Relaxed point defects in FeCo3Al4 (Im-3m)

Each is one defect in a periodic cell, named by the atoms that it adds and removes. Nearby atoms may have rearranged, and its site needn't be the most stable one. Unless it was free, the lattice is the bulk crystal's, which may come from another functional.

One interstitial H atom (Al16Co12Fe4H, net moment 1.1 μB), relaxed in r2SCAN with the lattice free:
33
Lattice="-5.689 -5.6644 0.0007 0 5.6637 5.6831 0 5.6651 -5.6846" pbc="T T T"
Al -4.249 1.393 -4.273
Al -1.414 4.236 -4.288
Co -5.683 -0.011 -2.856
Fe -2.843 2.815 -2.867
Al -4.196 -1.422 -1.489
Al -1.48 4.242 -1.49
Al -4.256 1.41 -1.446
Al -1.423 1.398 -1.449
Al -4.268 4.235 -1.44
Al -1.421 7.074 -1.447
H -5.683 -1.45 -0.394
Co -5.683 -2.91 0
Fe -5.683 0.032 -0.009
Co -2.845 -0.013 -0.02
Co -5.683 2.816 -0.022
Co -2.832 2.819 -0.021
Co -2.832 5.651 -0.021
Al -4.239 -1.428 1.423
Al -4.254 1.414 1.405
Al -1.427 1.392 1.411
Al -4.263 4.235 1.396
Al -1.437 4.237 1.422
Al -1.422 7.079 1.404
Co -5.683 -2.846 2.814
Co -5.683 -0.013 2.813
Co -2.846 -0.007 2.816
Co -5.683 2.819 2.827
Fe -2.834 2.815 2.817
Co -2.83 5.658 2.816
Al -4.253 1.398 4.235
Al -1.408 4.235 4.244
Fe -5.683 -0.007 5.665
Co -2.845 2.819 5.662
